Relaxed structures from a DFT study of the gas-phase reaction HfI4 + HOSiH2OSiH2OH → Hf(OSiH2OSiH2OH)I3 + HI; second reactant: a molecular model of a pair of neighbouring silanols, surface modeled: silica

They can include metastable forms and fragments. Learned potentials proposed many of the starting structures.

A free molecule (5 H, 1 Hf, 3 I, 3 O and 2 Si atoms, singlet), relaxed in ωB97X-D3(BJ):
14
pbc="F F F"
Hf 0.555 -1.023 1.443
I 2.928 -0.671 0.219
I 0.946 -3.457 2.485
I -0.365 0.149 3.739
O -0.713 -1.407 0.057
Si -1.007 -0.984 -1.496
H -0.263 -1.866 -2.417
H -2.462 -1.006 -1.75
O -0.464 0.558 -1.712
Si 0.126 1.765 -0.814
H -0.81 2.908 -0.748
H 1.468 2.158 -1.272
O 0.234 1.184 0.773
H -0.172 1.69 1.492

The reactants' complex (6 H, 1 Hf, 4 I, 3 O and 2 Si atoms, singlet), relaxed in ωB97X-D3(BJ):
16
pbc="F F F"
Hf 0.323 -0.604 1.743
I 2.42 -1.175 0.092
I 1.649 0.594 3.727
I -0.08 -3.028 2.788
I -2.199 0.436 2.356
O -0.905 -1.205 -0.131
H -1.834 -1.099 0.136
Si -0.585 -0.995 -1.777
H -1.911 -1.046 -2.429
H 0.319 -2.054 -2.236
O 0.046 0.492 -1.985
Si 0.694 1.684 -1.085
H 2.148 1.778 -1.246
H -0.004 2.949 -1.398
O 0.326 1.377 0.537
H -0.407 1.897 0.908
